Relaxed crystal structures

La3Ni4 (R-3), relaxed in r2SCAN:
{"group": "R-3", "cell": {"a": 14.151, "c": 4.936}, "sites": [["La", "18f", 0.0461, 0.2088, 0.255], ["Ni", "18f", 0.3097, 0.2367, 0.2681], ["Ni", "3a", 0, 0, 0], ["Ni", "3b", 0, 0, 0.5]]}

BaNiIr (Imma), relaxed in r2SCAN:
{"group": "Imma", "cell": {"a": 5.608, "b": 5.292, "c": 7.77}, "sites": [["Ba", "4e", 0, 0.25, 0.1286], ["Ir", "4b", 0, 0, 0.5], ["Ni", "4d", 0.25, 0.25, 0.75]]}

Ba2Y2Ni4Ir3 (C2/m), relaxed in r2SCAN:
{"group": "C2/m", "cell": {"a": 8.947, "b": 4.995, "c": 10.33, "beta": 89.17}, "sites": [["Ba", "4i", 0.3329, 0, 0.3953], ["Y", "4i", 0.3318, 0, 0.0631], ["Ni", "8j", 0.0784, 0.2532, 0.1979], ["Ir", "4i", 0.821, 0, 0.2075], ["Ir", "2a", 0, 0, 0]]}

Ba2Y2Ni4Ir3H2 (C2/m), relaxed in r2SCAN:
{"group": "C2/m", "cell": {"a": 8.749, "b": 4.921, "c": 12.765, "beta": 90.58}, "sites": [["Ba", "4i", 0.3352, 0, 0.3587], ["Y", "4i", 0.3325, 0, 0.0587], ["Ni", "8j", 0.0841, 0.2539, 0.161], ["Ir", "4i", 0.8295, 0, 0.1679], ["Ir", "2a", 0, 0, 0], ["H", "4i", 0.3392, 0, 0.5681]]}

LaNiRu (Imma), relaxed in r2SCAN:
{"group": "Imma", "cell": {"a": 5.32, "b": 5.076, "c": 7.799}, "sites": [["La", "4e", 0, 0.25, 0.1294], ["Ru", "4b", 0, 0, 0.5], ["Ni", "4d", 0.25, 0.25, 0.75]]}

AcNiRu (Imma), relaxed in r2SCAN:
{"group": "Imma", "cell": {"a": 5.539, "b": 5.11, "c": 8.013}, "sites": [["Ac", "4e", 0, 0.25, 0.1323], ["Ru", "4b", 0, 0, 0.5], ["Ni", "4d", 0.25, 0.25, 0.75]]}

La2Ni2Ir (Cmce), relaxed in r2SCAN:
{"group": "Cmce", "cell": {"a": 4.939, "b": 9.778, "c": 8.186}, "sites": [["La", "8f", 0, 0.154, 0.4062], ["Ir", "4a", 0, 0, 0], ["Ni", "8e", 0.25, 0.4069, 0.25]]}

La2Ni2Ir (C2/m), relaxed in r2SCAN:
{"group": "C2/m", "cell": {"a": 8.972, "b": 4.803, "c": 5.752, "beta": 123.24}, "sites": [["La", "4i", 0.1048, 0, 0.3364], ["Ir", "2b", 0, 0.5, 0], ["Ni", "4e", 0.25, 0.25, 0]]}

Sr2La4Ni7Ru5 (C2/m), relaxed in r2SCAN:
{"group": "C2/m", "cell": {"a": 9.285, "b": 5.309, "c": 12.778, "beta": 92.96}, "sites": [["Sr", "4i", 0.6683, 0, 0.0367], ["La", "4i", 0.6685, 0, 0.2903], ["La", "4i", 0.0073, 0, 0.375], ["Ni", "2a", 0, 0, 0], ["Ni", "8j", 0.9215, 0.2421, 0.1682], ["Ni", "4f", 0.25, 0.25, 0.5], ["Ru", "4i", 0.1648, 0, 0.1728], ["Ru", "4i", 0.3379, 0, 0.3326], ["Ru", "2d", 0.5, 0, 0.5]]}

LaNiRu (Imma), relaxed in PBEsol:
{"group": "Imma", "cell": {"a": 5.24, "b": 5.062, "c": 7.691}, "sites": [["La", "4e", 0, 0.25, 0.128], ["Ru", "4b", 0, 0, 0.5], ["Ni", "4d", 0.25, 0.25, 0.75]]}

CaNiIr (Imma), relaxed in PBEsol:
{"group": "Imma", "cell": {"a": 5.11, "b": 5.155, "c": 7.315}, "sites": [["Ca", "4e", 0, 0.25, 0.1263], ["Ir", "4b", 0, 0, 0.5], ["Ni", "4d", 0.25, 0.25, 0.75]]}

SrCa2Ni3Ir3 (C2/m), relaxed in r2SCAN:
{"group": "C2/m", "cell": {"a": 9.071, "b": 5.211, "c": 12.838, "beta": 90.33}, "sites": [["Sr", "4i", 0.6671, 0, 0.0432], ["Ca", "4i", 0.6702, 0, 0.2948], ["Ca", "4i", -0.0004, 0, 0.3781], ["Ni", "2a", 0, 0, 0], ["Ir", "8j", 0.9209, 0.2488, 0.1739], ["Ir", "4f", 0.25, 0.25, 0.5], ["Ni", "4i", 0.1698, 0, 0.1764], ["Ni", "4i", 0.3338, 0, 0.3363], ["Ni", "2d", 0.5, 0, 0.5]]}

SrCa2Ni3Ir3 (C2), relaxed in r2SCAN:
{"group": "C2", "cell": {"a": 9.038, "b": 5.24, "c": 12.799, "beta": 90.16}, "sites": [["Sr", "4c", 0.6669, 0, 0.0431], ["Ca", "4c", 0.664, 0.0092, 0.2952], ["Ca", "4c", -0.0031, 0.0067, 0.3779], ["Ni", "2a", 0, -0.0028, 0], ["Ni", "4c", 0.9162, 0.2564, 0.1749], ["Ni", "4c", 0.3302, 0.0074, 0.3365], ["Ni", "2b", 0, 0.5041, 0.5], ["Ir", "4c", 0.9167, 0.758, 0.1731], ["Ir", "4c", 0.1649, 0.0066, 0.1751], ["Ir", "4c", 0.2498, 0.2546, 0.4988]]}

SrCa2Ni3Ir3 (P2), relaxed in r2SCAN:
{"group": "P2", "cell": {"a": 9.059, "b": 5.217, "c": 12.821, "beta": 90.29}, "sites": [["Sr", "2e", 0.165, 0.25, 0.0411], ["Sr", "2e", 0.6683, 0.7618, 0.045], ["Ca", "2e", 0.1676, 0.2528, 0.2957], ["Ca", "2e", 0.6654, 0.7567, 0.2949], ["Ca", "2e", 0.4989, 0.252, 0.376], ["Ca", "2e", 0.0008, 0.7573, 0.3781], ["Ni", "1a", 0, 0.7463, 0], ["Ni", "2e", 0.3341, 0.7527, 0.3353], ["Ni", "2e", 0.6649, 0.2606, 0.1735], ["Ni", "2e", 0.4159, 0.0077, 0.1718], ["Ni", "2e", 0.9191, 0.003, 0.1761], ["Ni", "1b", 0, 0.2588, 0.5], ["Ni", "2e", 0.2518, 0.0042, 0.5006], ["Ir", "1c", 0.5, 0.2634, 0], ["Ir", "2e", 0.8323, 0.2545, 0.3368], ["Ir", "2e", 0.1664, 0.7522, 0.1735], ["Ir", "2e", 0.4166, 0.5031, 0.1722], ["Ir", "2e", 0.918, 0.5071, 0.1748], ["Ir", "1d", 0.5, 0.7534, 0.5], ["Ir", "2e", 0.2509, 0.5051, 0.4997]]}
